Relaxed structures from a DFT study of AlEt3 adsorbed on bare monoclinic HfO2(-111)

They can include metastable forms and reference structures, such as a clean host or a free molecule. Learned potentials proposed many of the starting structures, and made any amorphous part.

A slab (AlC6H15Hf36O72), relaxed in r2SCAN+rVV10 with the first 36 atoms held:
130
Lattice="11.8704 0 0 -4.9449 11.0328 0 0 0 30" pbc="T T F"
O 7.925 3.174 5
O 2.319 6.852 5
O -3.286 10.529 5
O 10.59 0.415 5.448
O 4.985 4.093 5.448
O -0.62 7.771 5.448
O 4.385 0.5 5.553
O -1.22 4.177 5.553
O 5.045 7.855 5.553
O 8.164 0.628 5.949
Hf 9.442 2.306 5.904
O 2.559 4.306 5.949
Hf 3.837 5.984 5.904
O -3.046 7.983 5.949
Hf -1.768 9.662 5.904
O 1.771 1.988 6.135
O 8.036 5.665 6.135
O 2.431 9.343 6.135
Hf 3.791 2.556 6.16
Hf -1.815 6.234 6.16
Hf 4.451 9.911 6.16
Hf 6.25 0.095 6.445
Hf 0.579 0.316 6.425
Hf 0.645 3.773 6.445
Hf 6.844 3.994 6.425
Hf 6.91 7.45 6.445
Hf 1.239 7.671 6.425
O 5.826 2.099 6.943
O 0.221 5.776 6.943
O 6.486 9.454 6.943
O -0.571 2.208 7.154
O 5.695 5.886 7.154
O 0.089 9.564 7.154
O 8.513 3.061 7.492
O 2.908 6.738 7.492
O -2.697 10.416 7.492
O 3.741 2.9 8.128
O -1.867 6.57 8.129
O 4.398 10.256 8.128
O 6.64 0.184 8.498
O 1.031 3.862 8.5
O 7.3 7.537 8.494
O 0.226 0.269 8.741
O 6.492 3.94 8.736
O 0.886 7.618 8.732
Hf 5.489 2.023 9.032
Hf -0.116 5.703 9.032
Hf 6.146 9.383 9.033
O 4.216 0.429 9.183
O -1.394 4.11 9.198
O 4.871 7.785 9.173
Hf -0.297 2.254 9.304
Hf 5.982 5.924 9.27
Hf 0.378 9.598 9.274
Hf 8.539 3.537 9.502
Hf 2.936 7.22 9.502
Hf -2.669 10.882 9.484
O 9.641 1.673 9.588
O 4.046 5.35 9.584
O -1.563 9.027 9.571
Hf 8.373 0.074 9.745
Hf 2.773 3.771 9.73
Hf -2.838 7.44 9.736
O 1.774 1.838 10.03
O 8.03 5.516 10.04
O 2.422 9.19 10.039
O 7.226 1.925 10.287
O 1.616 5.599 10.283
O -3.983 9.278 10.272
O 4.502 2.863 10.637
O -1.084 6.569 10.638
O 5.155 10.214 10.635
O -0.245 2.742 11.312
O 6.02 6.458 11.264
O 0.409 10.091 11.28
O 8.853 3.584 11.647
O 3.221 7.242 11.619
O -2.363 10.935 11.606
O 2.434 3.681 11.82
O -3.176 7.382 11.816
O 3.07 11.029 11.831
Hf 1.47 1.743 12.22
Hf 7.623 2.002 12.333
Hf 7.67 5.484 12.315
Hf 2.003 5.673 12.341
Hf 2.085 9.135 12.345
Hf -3.599 9.367 12.336
O 0.216 0.13 12.48
O 6.47 3.81 12.511
Hf 4.473 3.233 12.602
Hf -1.131 6.923 12.601
O 0.885 7.462 12.626
Hf 5.136 10.584 12.61
O 5.721 1.495 12.888
Hf -1.248 3.509 12.94
O 0.093 5.133 12.877
Hf 5.08 7.164 12.867
O 6.38 8.839 12.868
Hf -0.506 10.832 12.878
O 9.54 1.556 13.11
O 3.889 5.276 13.199
O -1.712 8.963 13.204
O 3.275 1.678 13.298
O -2.343 5.413 13.277
O 3.935 9.028 13.316
O 0.423 2.525 13.763
O 6.59 6.264 13.762
O 1.004 9.951 13.775
H 8.106 3.478 14.457
H -3.534 10.752 14.767
H 5.68 10.943 14.988
H 2.185 4.266 15.085
H 8.387 2.033 15.45
Al -0.116 2.235 15.435
C 8.554 3.111 15.395
H -1.707 4.55 15.444
C 10.043 3.462 15.503
H 7.516 9.393 15.564
C -4.163 10.47 15.627
C 11.379 0.289 15.707
H 0.922 5.141 15.945
C 1.73 4.413 16.072
H 7.951 3.594 16.169
H -3.529 10.633 16.501
C 1.214 3.078 16.629
H 10.294 3.294 16.568
H 10.893 0.091 16.671
H 2.492 4.885 16.701
H 2.066 2.397 16.761
H 0.818 3.234 17.641

A slab (AlC6H15Hf36O72), relaxed in r2SCAN+rVV10 with the first 36 atoms held:
130
Lattice="11.8704 0 0 -4.9449 11.0328 0 0 0 30" pbc="T T F"
O 7.925 3.174 5
O 2.319 6.852 5
O -3.286 10.529 5
O 10.59 0.415 5.448
O 4.985 4.093 5.448
O -0.62 7.771 5.448
O 4.385 0.5 5.553
O -1.22 4.177 5.553
O 5.045 7.855 5.553
O 8.164 0.628 5.949
Hf 9.442 2.306 5.904
O 2.559 4.306 5.949
Hf 3.837 5.984 5.904
O -3.046 7.983 5.949
Hf -1.768 9.662 5.904
O 1.771 1.988 6.135
O 8.036 5.665 6.135
O 2.431 9.343 6.135
Hf 3.791 2.556 6.16
Hf -1.815 6.234 6.16
Hf 4.451 9.911 6.16
Hf 6.25 0.095 6.445
Hf 0.579 0.316 6.425
Hf 0.645 3.773 6.445
Hf 6.844 3.994 6.425
Hf 6.91 7.45 6.445
Hf 1.239 7.671 6.425
O 5.826 2.099 6.943
O 0.221 5.776 6.943
O 6.486 9.454 6.943
O -0.571 2.208 7.154
O 5.695 5.886 7.154
O 0.089 9.564 7.154
O 8.513 3.061 7.492
O 2.908 6.738 7.492
O -2.697 10.416 7.492
O 3.74 2.896 8.13
O -1.869 6.567 8.13
O 4.397 10.252 8.127
O 6.637 0.183 8.497
O 1.032 3.862 8.501
O 7.299 7.535 8.496
O 0.226 0.268 8.741
O 6.492 3.941 8.733
O 0.885 7.616 8.731
Hf 5.487 2.023 9.031
Hf -0.117 5.703 9.032
Hf 6.146 9.382 9.036
O 4.215 0.43 9.193
O -1.393 4.109 9.2
O 4.873 7.784 9.183
Hf -0.296 2.252 9.304
Hf 5.982 5.922 9.27
Hf 0.377 9.595 9.273
Hf 8.541 3.538 9.5
Hf 2.934 7.218 9.502
Hf -2.671 10.879 9.485
O 9.64 1.671 9.585
O 4.043 5.35 9.575
O -1.566 9.026 9.566
Hf 8.374 0.07 9.74
Hf 2.774 3.771 9.733
Hf -2.84 7.438 9.74
O 1.775 1.837 10.031
O 8.028 5.513 10.045
O 2.421 9.188 10.035
O 7.225 1.925 10.279
O 1.615 5.597 10.286
O -3.985 9.276 10.274
O 4.517 2.882 10.642
O -1.084 6.571 10.64
O 5.153 10.215 10.635
O -0.253 2.733 11.313
O 6.008 6.425 11.273
O 0.403 10.073 11.281
O 8.848 3.575 11.643
O 3.217 7.239 11.619
O -2.369 10.932 11.611
O 2.434 3.677 11.821
O -3.183 7.381 11.818
O 3.071 11.022 11.824
Hf 1.465 1.741 12.22
Hf 7.615 1.995 12.32
Hf 7.666 5.477 12.329
Hf 2.003 5.67 12.344
Hf 2.081 9.13 12.344
Hf -3.607 9.366 12.342
O 0.203 0.133 12.468
Hf 4.474 3.225 12.611
O 6.491 3.793 12.604
Hf -1.134 6.924 12.604
O 0.885 7.456 12.632
Hf 5.125 10.584 12.614
O 5.71 1.477 12.854
Hf -1.248 3.513 12.941
O 0.093 5.131 12.886
Hf 5.075 7.16 12.871
O 6.368 8.839 12.853
Hf -0.512 10.822 12.876
O 9.495 1.562 13.156
O 3.888 5.276 13.202
O -1.714 8.955 13.204
O 3.273 1.677 13.301
O -2.342 5.409 13.268
O 3.929 9.025 13.318
O 0.426 2.53 13.762
O 6.594 6.281 13.767
O 1.001 9.948 13.774
H -3.472 10.798 14.696
H 9.15 3.51 14.8
H 5.724 10.936 14.953
H 2.375 4.022 15.103
Al -0.108 2.239 15.44
H 7.585 9.39 15.423
C 10.021 3.412 15.473
C -4.101 10.465 15.538
C 11.436 0.271 15.664
H -1.252 5.509 15.657
H 1.188 5.069 15.871
H 9.612 2.637 16.147
C 1.908 4.266 16.064
C -1.712 4.724 16.259
H -3.467 10.586 16.419
H 10.971 0.042 16.631
H 9.193 5.106 16.6
C 1.231 3.026 16.662
H 2.695 4.686 16.699
H 1.999 2.265 16.857
H -1.078 4.586 17.136
H 0.819 3.266 17.65

A slab (AlC6H15Hf36O72), relaxed in r2SCAN+rVV10 with the first 36 atoms held:
130
Lattice="11.8704 0 0 -4.9449 11.0328 0 0 0 30" pbc="T T F"
O 7.925 3.174 5
O 2.319 6.852 5
O -3.286 10.529 5
O 10.59 0.415 5.448
O 4.985 4.093 5.448
O -0.62 7.771 5.448
O 4.385 0.5 5.553
O -1.22 4.177 5.553
O 5.045 7.855 5.553
O 8.164 0.628 5.949
Hf 9.442 2.306 5.904
O 2.559 4.306 5.949
Hf 3.837 5.984 5.904
O -3.046 7.983 5.949
Hf -1.768 9.662 5.904
O 1.771 1.988 6.135
O 8.036 5.665 6.135
O 2.431 9.343 6.135
Hf 3.791 2.556 6.16
Hf -1.815 6.234 6.16
Hf 4.451 9.911 6.16
Hf 6.25 0.095 6.445
Hf 0.579 0.316 6.425
Hf 0.645 3.773 6.445
Hf 6.844 3.994 6.425
Hf 6.91 7.45 6.445
Hf 1.239 7.671 6.425
O 5.826 2.099 6.943
O 0.221 5.776 6.943
O 6.486 9.454 6.943
O -0.571 2.208 7.154
O 5.695 5.886 7.154
O 0.089 9.564 7.154
O 8.513 3.061 7.492
O 2.908 6.738 7.492
O -2.697 10.416 7.492
O 3.737 2.884 8.126
O -1.871 6.574 8.133
O 4.398 10.248 8.13
O 6.636 0.181 8.502
O 1.028 3.86 8.494
O 7.302 7.536 8.5
O 0.225 0.258 8.736
O 6.493 3.94 8.731
O 0.885 7.628 8.736
Hf 5.492 2.023 9.032
Hf -0.127 5.709 9.037
Hf 6.15 9.377 9.032
O 4.216 0.43 9.22
O -1.396 4.109 9.188
O 4.879 7.783 9.187
Hf -0.285 2.241 9.265
Hf 5.984 5.918 9.274
Hf 0.363 9.605 9.311
Hf 8.539 3.537 9.504
Hf 2.936 7.212 9.479
Hf -2.671 10.887 9.502
O 9.647 1.669 9.577
O 4.04 5.353 9.564
O -1.575 9.027 9.577
Hf 8.375 0.087 9.736
Hf 2.767 3.762 9.724
Hf -2.833 7.426 9.757
O 1.765 1.834 10.031
O 8.027 5.51 10.048
O 2.428 9.193 10.04
O 7.22 1.917 10.287
O 1.622 5.608 10.258
O -3.986 9.273 10.291
O 4.526 2.909 10.623
O 5.16 10.218 10.637
O -1.091 6.561 10.653
O -0.253 2.754 11.259
O 6.003 6.393 11.286
O 0.395 10.034 11.335
O 8.812 3.554 11.623
O 3.228 7.261 11.6
O -2.365 10.933 11.647
O 2.427 3.698 11.797
O -3.194 7.344 11.845
O 3.083 11.027 11.828
Hf 1.397 1.799 12.307
Hf 2.005 5.682 12.31
Hf 2.113 9.09 12.251
Hf -3.594 9.352 12.338
Hf 7.602 1.988 12.351
Hf 7.682 5.448 12.351
O 0.202 0.122 12.522
Hf 4.467 3.24 12.586
Hf -1.136 6.895 12.648
O 0.899 7.463 12.613
Hf 5.128 10.58 12.602
O 6.487 3.773 12.658
O 5.669 1.442 12.805
O 0.108 5.134 12.814
Hf -1.19 3.471 12.859
Hf 5.091 7.148 12.88
O 6.374 8.839 12.88
Hf -0.606 10.866 12.949
O -1.688 8.917 13.142
O 9.507 1.583 13.184
O 3.871 5.29 13.209
O 3.251 1.746 13.258
O -2.335 5.333 13.318
O 3.93 9.026 13.31
O 0.324 2.583 13.757
O 6.6 6.271 13.778
O 1.076 9.904 13.797
H -3.107 10.883 14.459
H 7.659 1.078 14.837
H -0.052 6.633 14.792
H -1.581 7.472 15.239
H 3.855 1.071 15.399
C -2.638 10.604 15.415
H -2.767 9.528 15.548
Al 0.621 9.881 15.519
C -1.162 11.016 15.487
C -0.637 7.063 15.618
H 6.337 1.929 15.652
C 7.213 1.295 15.819
H 1.694 0.088 16.159
H -0.906 6.202 16.239
C 0.199 8.123 16.34
H 7.954 1.893 16.36
C 1.904 11.011 16.518
H -0.895 10.873 16.55
H 1.145 7.662 16.655
H 2.825 10.438 16.689
H -0.303 8.368 17.287
H 6.468 0.203 17.522

A slab (AlC6H15Hf36O72), relaxed in r2SCAN+rVV10 with the first 36 atoms held:
130
Lattice="11.8704 0 0 -4.9449 11.0328 0 0 0 30" pbc="T T F"
O 7.925 3.174 5
O 2.319 6.852 5
O -3.286 10.529 5
O 10.59 0.415 5.448
O 4.985 4.093 5.448
O -0.62 7.771 5.448
O 4.385 0.5 5.553
O -1.22 4.177 5.553
O 5.045 7.855 5.553
O 8.164 0.628 5.949
Hf 9.442 2.306 5.904
O 2.559 4.306 5.949
Hf 3.837 5.984 5.904
O -3.046 7.983 5.949
Hf -1.768 9.662 5.904
O 1.771 1.988 6.135
O 8.036 5.665 6.135
O 2.431 9.343 6.135
Hf 3.791 2.556 6.16
Hf -1.815 6.234 6.16
Hf 4.451 9.911 6.16
Hf 6.25 0.095 6.445
Hf 0.579 0.316 6.425
Hf 0.645 3.773 6.445
Hf 6.844 3.994 6.425
Hf 6.91 7.45 6.445
Hf 1.239 7.671 6.425
O 5.826 2.099 6.943
O 0.221 5.776 6.943
O 6.486 9.454 6.943
O -0.571 2.208 7.154
O 5.695 5.886 7.154
O 0.089 9.564 7.154
O 8.513 3.061 7.492
O 2.908 6.738 7.492
O -2.697 10.416 7.492
O 3.737 2.897 8.126
O -1.866 6.573 8.13
O 4.396 10.244 8.13
O 6.639 0.18 8.496
O 1.031 3.86 8.498
O 7.297 7.539 8.501
O 0.224 0.261 8.731
O 6.491 3.946 8.74
O 0.888 7.619 8.733
Hf 5.487 2.026 9.035
Hf -0.119 5.701 9.031
Hf 6.149 9.381 9.032
O 4.214 0.428 9.184
O -1.39 4.108 9.195
O 4.873 7.786 9.201
Hf -0.283 2.24 9.273
Hf 5.969 5.929 9.305
Hf 0.377 9.599 9.271
Hf 8.539 3.524 9.486
Hf 2.936 7.216 9.501
Hf -2.67 10.895 9.502
O 9.644 1.671 9.566
O 4.035 5.349 9.586
O -1.562 9.027 9.575
Hf 8.371 0.083 9.74
Hf 2.768 3.747 9.739
Hf -2.831 7.449 9.733
O 1.76 1.832 10.034
O 8.039 5.515 10.032
O 2.424 9.191 10.046
O 7.226 1.922 10.275
O 1.62 5.604 10.279
O -3.99 9.275 10.285
O 4.491 2.858 10.632
O -1.087 6.561 10.641
O 5.181 10.251 10.638
O -0.258 2.714 11.281
O 6.009 6.406 11.316
O 0.404 10.1 11.274
O 8.841 3.579 11.612
O 3.245 7.255 11.646
O -2.388 10.915 11.619
O 8.027 0.027 11.819
O 2.408 3.665 11.821
O -3.171 7.355 11.819
Hf 7.729 5.42 12.222
Hf 1.421 1.773 12.345
Hf 7.605 2.013 12.344
Hf 2.01 5.671 12.319
Hf 2.063 9.156 12.332
Hf -3.603 9.346 12.344
O 6.466 3.812 12.462
O 0.227 0.099 12.639
Hf 4.465 3.227 12.61
Hf -1.13 6.904 12.61
O 0.888 7.47 12.607
Hf 5.133 10.601 12.602
O 5.708 1.483 12.851
Hf -1.171 3.467 12.876
O 0.106 5.154 12.852
Hf 5.017 7.185 12.94
O 6.354 8.804 12.867
Hf -0.53 10.837 12.871
O 9.5 1.6 13.201
O 3.889 5.232 13.151
O -1.719 8.95 13.206
O 3.27 1.669 13.318
O -2.33 5.358 13.301
O 3.926 9.094 13.278
O 0.342 2.594 13.774
O 6.695 6.217 13.768
O 0.989 9.959 13.768
H 7.818 3.527 14.636
H 3.573 7.309 14.765
H 5.138 3.557 14.946
H -3.338 7.873 15.183
H 7.054 2.067 15.321
Al 6.144 5.921 15.443
C 7.21 3.144 15.471
C 4.38 7.043 15.469
C 5.909 3.936 15.648
H 7.172 8.816 15.786
H 4.636 8.013 15.913
H 3.3 5.242 16.103
C 7.956 8.11 16.086
H 7.854 3.246 16.348
C 3.656 6.182 16.532
H 5.478 3.67 16.621
C 7.361 6.835 16.702
H -3.24 8.647 16.76
H 8.179 6.165 16.997
H 2.798 6.707 16.958
H 4.313 5.924 17.369
H 6.849 7.089 17.639

A slab (AlC6H15Hf36O72), relaxed in r2SCAN+rVV10 with the first 36 atoms held:
130
Lattice="11.8704 0 0 -4.9449 11.0328 0 0 0 30" pbc="T T F"
O 7.925 3.174 5
O 2.319 6.852 5
O -3.286 10.529 5
O 10.59 0.415 5.448
O 4.985 4.093 5.448
O -0.62 7.771 5.448
O 4.385 0.5 5.553
O -1.22 4.177 5.553
O 5.045 7.855 5.553
O 8.164 0.628 5.949
Hf 9.442 2.306 5.904
O 2.559 4.306 5.949
Hf 3.837 5.984 5.904
O -3.046 7.983 5.949
Hf -1.768 9.662 5.904
O 1.771 1.988 6.135
O 8.036 5.665 6.135
O 2.431 9.343 6.135
Hf 3.791 2.556 6.16
Hf -1.815 6.234 6.16
Hf 4.451 9.911 6.16
Hf 6.25 0.095 6.445
Hf 0.579 0.316 6.425
Hf 0.645 3.773 6.445
Hf 6.844 3.994 6.425
Hf 6.91 7.45 6.445
Hf 1.239 7.671 6.425
O 5.826 2.099 6.943
O 0.221 5.776 6.943
O 6.486 9.454 6.943
O -0.571 2.208 7.154
O 5.695 5.886 7.154
O 0.089 9.564 7.154
O 8.513 3.061 7.492
O 2.908 6.738 7.492
O -2.697 10.416 7.492
O 3.738 2.896 8.13
O -1.87 6.567 8.13
O 4.397 10.254 8.126
O 6.634 0.184 8.498
O 1.033 3.86 8.5
O 7.299 7.533 8.494
O 0.227 0.265 8.74
O 6.494 3.942 8.732
O 0.883 7.621 8.731
Hf 5.486 2.027 9.032
Hf -0.115 5.705 9.033
Hf 6.147 9.376 9.033
O 4.213 0.431 9.2
O -1.389 4.107 9.199
O 4.872 7.785 9.176
Hf -0.294 2.246 9.285
Hf 5.983 5.922 9.271
Hf 0.373 9.601 9.284
Hf 8.542 3.536 9.503
Hf 2.931 7.223 9.5
Hf -2.671 10.874 9.49
O 9.646 1.667 9.583
O 4.045 5.356 9.578
O -1.569 9.026 9.566
Hf 8.368 0.073 9.735
Hf 2.775 3.779 9.736
Hf -2.841 7.434 9.742
O 1.771 1.836 10.037
O 8.033 5.509 10.048
O 2.414 9.196 10.037
O 7.225 1.924 10.281
O 1.619 5.606 10.28
O -3.99 9.268 10.279
O 4.521 2.894 10.635
O -1.087 6.576 10.634
O 5.147 10.204 10.63
O -0.252 2.731 11.303
O 6.027 6.45 11.267
O 0.393 10.076 11.3
O 8.869 3.559 11.636
O 3.215 7.249 11.615
O -2.38 10.918 11.614
O 2.426 3.691 11.817
O -3.178 7.372 11.826
O 3.08 11.031 11.823
Hf 1.468 1.735 12.215
Hf 7.616 1.994 12.331
Hf 7.679 5.475 12.338
Hf 2.018 5.681 12.348
Hf 2.074 9.132 12.348
Hf -3.599 9.363 12.349
O 0.183 0.142 12.454
Hf 4.481 3.242 12.605
O 6.503 3.797 12.576
Hf -1.135 6.908 12.601
Hf 5.122 10.582 12.594
O 0.885 7.452 12.652
O 0.081 5.121 12.797
O 5.721 1.486 12.889
Hf -1.204 3.492 12.893
Hf 5.085 7.162 12.865
O 6.376 8.857 12.891
Hf -0.516 10.819 12.92
O 9.496 1.569 13.206
O 3.282 1.688 13.216
O 3.926 5.285 13.158
O -1.703 8.936 13.193
O -2.334 5.376 13.297
O 3.935 9.029 13.31
O 0.424 2.556 13.79
O 6.601 6.28 13.763
O 1.02 9.951 13.785
H -3.395 10.936 14.444
H 1.505 5.208 14.793
H 9.796 2.988 15.063
H 3.358 3.399 15.19
H -0.974 4.396 15.34
H 3.863 0.741 15.362
C 1.721 0.286 15.471
Al 1.049 2.21 15.497
C 2.034 5.016 15.743
H -1.419 10.046 15.673
C -1.515 3.566 15.821
H 2.843 5.75 15.826
C 3.181 0.037 15.862
C 2.491 3.559 15.853
H -3.871 10.681 16.088
H 9.571 4.047 16.416
H 1.292 5.26 16.51
C -0.579 2.625 16.585
H 3.342 0.22 16.927
H 10.726 1.741 16.899
H 2.903 3.407 16.86
H -0.273 3.118 17.516
